Relaxed surfaces of HfTi5Cr6Ge6 (P21/m)

Miller indices refer to the conventional cell with roughly a = 6.6 Å, b = 10.8 Å, c = 7.9 Å, beta = 90.1°. A slab's termination, or an adsorbate's site, needn't be the most stable one. Unless it was free, the lattice is the bulk crystal's, which may come from another functional.

A (011) slab (24 Cr, 24 Ge, 4 Hf and 20 Ti atoms), relaxed in r2SCAN:
72
Lattice="6.563 0 0 0.0049 13.3588 0 0 0 26.6332" pbc="T T F"
Ge 1.496 12.505 7.521
Ge 1.824 5.85 7.565
Ti 3.024 10.319 7.733
Ti 0.352 3.582 7.76
Cr 0.924 8.207 7.949
Cr 2.38 1.547 7.957
Cr 5.767 6.168 8.147
Ge 4.853 2.046 8.185
Ge 4.945 8.666 8.174
Cr 4.1 12.88 8.153
Ti 3.5 4.259 8.698
Ti 6.316 10.917 8.693
Hf 0.226 0.657 9.535
Ti 3.047 7.335 9.565
Ge 1.65 3.018 9.925
Cr 0.855 5.413 9.936
Ge 1.708 9.701 9.858
Cr 2.434 12.105 9.922
Cr 5.698 3.37 10.287
Cr 4.171 10.055 10.267
Ge 4.892 5.711 10.495
Ge 4.891 12.4 10.523
Hf 6.273 8.094 10.636
Ti 3.582 1.407 10.666
Ti 0.271 11.121 11.75
Ti 3.026 4.419 11.782
Ge 1.66 0.068 11.903
Ge 1.676 6.73 11.902
Cr 2.46 9.086 12.14
Cr 0.829 2.391 12.168
Cr 5.711 0.436 12.425
Cr 4.141 7.118 12.421
Ge 4.926 2.82 12.617
Ge 4.92 9.514 12.617
Ti 6.296 5.173 12.758
Ti 3.549 11.842 12.777
Ti 3.018 1.516 13.857
Ti 0.272 8.186 13.875
Ge 1.647 3.844 14.017
Ge 1.642 10.538 14.017
Cr 2.427 6.24 14.213
Cr 0.857 12.922 14.208
Cr 4.108 4.273 14.493
Cr 5.739 10.967 14.466
Ge 4.892 6.629 14.732
Ge 4.908 13.29 14.73
Ti 6.297 2.237 14.884
Ti 3.542 8.939 14.852
Hf 0.295 5.264 15.997
Ti 2.986 11.951 15.968
Ge 1.677 0.958 16.111
Ge 1.676 7.647 16.139
Cr 0.87 9.987 16.347
Cr 2.397 3.303 16.366
Cr 4.134 1.253 16.712
Cr 5.713 7.945 16.698
Ge 4.918 10.34 16.709
Ge 4.86 3.657 16.775
Ti 3.521 6.023 17.069
Hf 6.342 12.701 17.098
Ti 0.252 2.441 17.94
Ti 3.068 9.099 17.936
Ge 1.715 11.311 18.449
Cr 2.467 0.478 18.481
Ge 1.623 4.692 18.46
Cr 0.801 7.19 18.486
Cr 5.644 5.151 18.685
Cr 4.188 11.811 18.677
Ti 3.544 3.039 18.9
Ti 6.215 9.776 18.874
Ge 5.073 0.853 19.113
Ge 4.744 7.507 19.069

A (110) slab (24 Cr, 24 Ge, 4 Hf and 20 Ti atoms, net moment 2.3 μB), relaxed in r2SCAN with the first 28 atoms held:
72
Lattice="7.852 0 0 -0.0041 12.6443 0 0 0 25.7915" pbc="T T F"
Cr 3.463 5.105 10.807
Ti 1.326 7.239 10.809
Ti 5.264 0.618 11.243
Cr 7.399 2.752 11.228
Ge 1.07 4.733 11.48
Ge 6.778 11.029 11.523
Cr 0.461 0.336 11.743
Hf 2.603 2.446 11.733
Ti 6.517 8.493 12.185
Cr 4.385 10.603 12.164
Ge 5.022 6.229 12.373
Ge 2.826 12.511 12.439
Cr 3.469 8.192 12.682
Ti 1.326 10.292 12.663
Ti 5.264 3.723 13.129
Cr 7.391 5.828 13.11
Ge 6.758 1.463 13.351
Ge 1.094 7.775 13.369
Cr 0.461 3.41 13.61
Ti 2.588 5.515 13.591
Cr 4.383 1.046 14.038
Ti 6.522 11.59 14.057
Ge 2.83 3.009 14.347
Ge 5.022 9.371 14.281
Ti 1.335 0.744 14.535
Cr 3.463 11.279 14.556
Hf 5.249 6.792 14.987
Cr 7.391 8.902 14.977
Cr 7.416 9.322 7.623
Ge 6.805 4.763 7.654
Ge 1.367 11.108 7.73
Ti 5.293 7.084 7.799
Cr 0.378 6.829 7.987
Ti 2.543 8.843 8.161
Cr 4.428 4.441 8.536
Ge 2.78 6.294 8.49
Ge 5.02 0.146 8.592
Ti 6.475 2.378 8.656
Cr 3.499 2.106 8.939
Ti 1.185 4.145 9.015
Cr 7.408 12.176 9.219
Ge 1.05 1.576 9.443
Hf 5.213 10.173 9.387
Ge 6.786 7.901 9.711
Ti 2.659 11.982 9.848
Cr 0.443 9.883 9.898
Cr 4.339 7.459 10.231
Ti 6.53 5.36 10.318
Ge 5.037 3.156 10.631
Ge 2.811 9.463 10.612
Ge 1.079 10.863 15.142
Ge 6.777 4.512 15.184
Cr 0.402 6.563 15.547
Ti 2.598 8.644 15.466
Cr 4.381 4.144 15.93
Ti 6.549 2.037 15.952
Ge 2.788 6.072 16.086
Ti 1.279 3.861 16.302
Ge 4.977 12.441 16.308
Cr 3.438 1.84 16.575
Ti 5.182 9.823 16.776
Cr 7.409 11.943 16.784
Ge 1.005 1.374 17.174
Hf 2.508 11.699 17.24
Cr 0.488 9.559 17.269
Ge 6.72 7.663 17.386
Ti 6.49 5.056 17.623
Cr 4.284 7.107 17.786
Ti 1.45 6.976 18.032
Ge 5.193 2.883 18.083
Cr 3.357 4.637 18.176
Ge 2.886 9.169 18.168

A (010) slab (24 Cr, 24 Ge, 4 Hf and 20 Ti atoms), relaxed in r2SCAN:
72
Lattice="6.563 0 0 0.0049 7.852 0 0 0 34.8882" pbc="T T F"
Ge 4.8 0.999 7.417
Ge 1.621 2.916 7.392
Cr 0.771 0.449 7.45
Cr 4.068 3.492 7.459
Ti 0.411 5.221 7.778
Ti 3.658 6.566 7.773
Ti 3.007 1.354 9.315
Hf 6.292 2.567 9.278
Cr 2.414 4.416 9.375
Ge 4.926 4.973 9.373
Ge 1.648 6.852 9.373
Cr 5.691 7.373 9.368
Ge 4.893 1.085 11.149
Ti 3.563 6.53 11.147
Cr 0.834 0.473 11.215
Ge 1.665 2.817 11.154
Cr 4.128 3.452 11.199
Ti 0.291 5.26 11.177
Ti 3.021 1.327 12.949
Ti 6.299 2.593 12.927
Cr 2.438 4.381 12.916
Ge 4.894 5.04 12.912
Ge 1.681 6.763 12.925
Cr 5.73 7.395 12.917
Cr 0.855 0.455 14.71
Ge 4.935 1.087 14.734
Ge 1.659 2.816 14.737
Cr 4.134 3.469 14.716
Hf 0.272 5.249 14.745
Ti 3.557 6.519 14.749
Ti 3.027 1.335 16.522
Cr 2.436 4.393 16.535
Cr 5.725 7.389 16.536
Ti 6.3 2.581 16.551
Ge 4.887 5.013 16.572
Ge 1.669 6.794 16.557
Ge 4.899 1.058 18.331
Ge 1.681 2.839 18.316
Ti 0.268 5.271 18.337
Cr 0.843 0.462 18.351
Cr 4.132 3.459 18.352
Ti 3.54 6.517 18.366
Ti 3.011 1.333 20.139
Hf 6.296 2.603 20.142
Cr 2.434 4.383 20.171
Ge 4.908 5.036 20.151
Ge 1.633 6.765 20.153
Cr 5.713 7.397 20.177
Ti 3.547 6.524 21.938
Cr 0.838 0.457 21.971
Ge 4.887 1.089 21.962
Ge 1.674 2.812 21.976
Cr 4.13 3.471 21.972
Ti 0.269 5.259 21.96
Ti 3.004 1.322 23.741
Ti 6.277 2.592 23.711
Cr 2.44 4.4 23.689
Ge 4.903 5.034 23.734
Ge 1.675 6.767 23.739
Cr 5.734 7.379 23.672
Cr 0.877 0.479 25.52
Ge 4.92 1 25.515
Ge 1.642 2.879 25.515
Cr 4.154 3.436 25.512
Hf 0.276 5.285 25.61
Ti 3.561 6.498 25.572
Ti 2.91 1.287 27.115
Ti 6.157 2.63 27.109
Cr 2.5 4.36 27.429
Cr 5.797 7.403 27.437
Ge 4.946 4.935 27.496
Ge 1.767 6.853 27.47

A (001) slab (24 Cr, 24 Ge, 4 Hf and 20 Ti atoms, net moment 0.8 μB), relaxed in r2SCAN with the first 27 atoms held:
72
Lattice="6.563 0 0 0 10.8076 0 0 0 30.0693" pbc="T T F"
Cr 0.853 2.702 12.34
Cr 0.842 6.307 12.348
Cr 0.842 9.904 12.348
Ge 4.933 2.702 12.983
Ge 4.898 6.282 12.959
Ge 4.898 9.93 12.959
Ti 3.023 0.916 13.216
Ti 3.023 4.488 13.216
Ti 3.016 8.106 13.221
Ti 6.297 0.885 14.477
Ti 6.297 4.519 14.477
Hf 6.302 8.106 14.491
Ge 1.654 2.702 14.695
Ge 1.681 6.267 14.717
Ge 1.681 9.944 14.717
Cr 4.131 2.702 15.358
Cr 4.131 6.314 15.352
Cr 4.131 9.898 15.352
Cr 2.437 0.91 16.276
Cr 2.437 4.494 16.276
Cr 2.437 8.106 16.269
Ge 4.887 0.864 16.911
Ge 4.887 4.54 16.911
Ge 4.914 8.106 16.933
Hf 0.266 2.702 17.137
Ti 0.271 6.289 17.151
Ti 0.271 9.922 17.151
Cr 4.173 6.461 7.4
Cr 4.173 9.751 7.4
Cr 3.432 2.702 7.629
Cr 2.404 0.525 8.443
Cr 2.404 4.879 8.443
Cr 2.434 8.106 8.416
Ge 4.932 0.898 8.903
Ge 4.932 4.506 8.903
Ge 4.984 8.106 9.089
Hf 0.406 2.702 9.216
Ti 0.237 6.298 9.477
Ti 0.237 9.913 9.477
Ti 3.559 2.702 10.524
Ti 3.583 6.31 10.564
Ti 3.583 9.901 10.564
Ge 1.679 0.891 10.844
Ge 1.679 4.513 10.844
Ge 1.66 8.106 10.829
Cr 5.697 0.94 11.38
Cr 5.697 4.464 11.38
Cr 5.719 8.106 11.463
Ti 3.563 2.702 18.438
Ti 3.575 6.324 18.47
Ti 3.575 9.888 18.47
Ge 1.647 8.106 18.6
Ge 1.668 0.86 18.653
Ge 1.668 4.543 18.653
Cr 5.727 0.836 19.299
Cr 5.727 4.568 19.299
Cr 5.713 8.106 19.326
Cr 0.883 2.702 20.136
Cr 0.849 6.36 20.169
Cr 0.849 9.851 20.169
Ge 4.975 2.702 20.91
Ti 3.019 0.936 20.986
Ti 3.019 4.468 20.986
Ge 4.92 6.298 21.019
Ti 2.995 8.106 21.019
Ge 4.92 9.914 21.019
Ti 0.021 0.918 22.043
Ti 0.021 4.486 22.043
Hf 6.556 8.106 22.25
Ge 1.798 2.702 22.52
Ge 1.841 6.235 22.544
Ge 1.841 9.976 22.544
